Computed properties of Tl2TeSeO6F2 (Pm)

Tl2TeSeO6F2 was built from InSeO3F (P21/m; itself a constructed crystal) by replacing In by Tl, then replacing 50% of the Se by Te in an ordered pattern.

Method
r2SCAN: meta-GGA DFT (our DFT code), gave the structure
HSE06: hybrid DFT (VASP), at the r2SCAN geometry
PBEsol: plane-wave DFT (our DFT code), relaxed for itself

Computing times, on virtual CPUs of a shared AMD EPYC server
Method | k-points | One run
r2SCAN (our DFT code) | 5×3×4 | 62 s on 1 CPU
PBEsol (our DFT code) | 5×3×4 | 44 s on 1 CPU
r2SCAN+D3(BJ) (our DFT code) | 5×3×4 | 34 s on 1 CPU
TASK (VASP) | 5×3×4 | not given
PBE0 (VASP) | 3×2×2 | not given
HSE06 (VASP) | 3×2×2 | not given
One run is the wall time to compute the 12-atom cell from scratch, at fixed geometry with those k-points, plus any analysis of its bands, orbitals and charges, which differs between methods.

A machine-learned potential finds that this structure, once disturbed, distorts and gains at least 12 meV per atom. Spin-orbit coupling is left out of the properties listed below, though the crystal holds Te and Tl.

Structure
The crystal is monoclinic (Pm). Its primitive cell in extended XYZ format, in Å:
12
Lattice="4.4852 0 -0.0982 0 7.0856 0 -0.8626 0 6.3171" pbc="T T T"
O 0.148 5.314 2.953
O 3.5 1.771 3.175
O 0.182 0.553 1.199
O 3.461 6.586 5.094
O 3.461 4.043 5.094
O 0.182 2.99 1.199
F 2.364 5.314 0.909
F 1.296 1.771 5.321
Te 3.01 5.314 3.772
Se 0.46 1.771 2.383
Tl 0.149 5.314 0.764
Tl 3.523 1.771 5.45

Stability
At 0 K, r2SCAN finds it unstable, with imaginary vibration at the zone centre (down to 48i cm⁻¹).

Properties
Property | r2SCAN | HSE06 | PBEsol
Band gap (eV) | 1.76 | 2.58 | 1.45
Formation energy (eV/atom) | −1.122 | n/a | −1.060
Volume per atom (Å³) | 16.68 | n/a | 16.57
Harmonic-mean electron mass (m_e) | 0.618 | n/a | 0.735

In r2SCAN the gap is indirect; the valence edge is mainly O p; the conduction edge is mainly Tl s and O p. PBE0 typically makes a semiconductor's gap 0.5 eV too wide. The hybrid PBE0 in the program VASP disagrees on the band gap, giving 3.34 eV.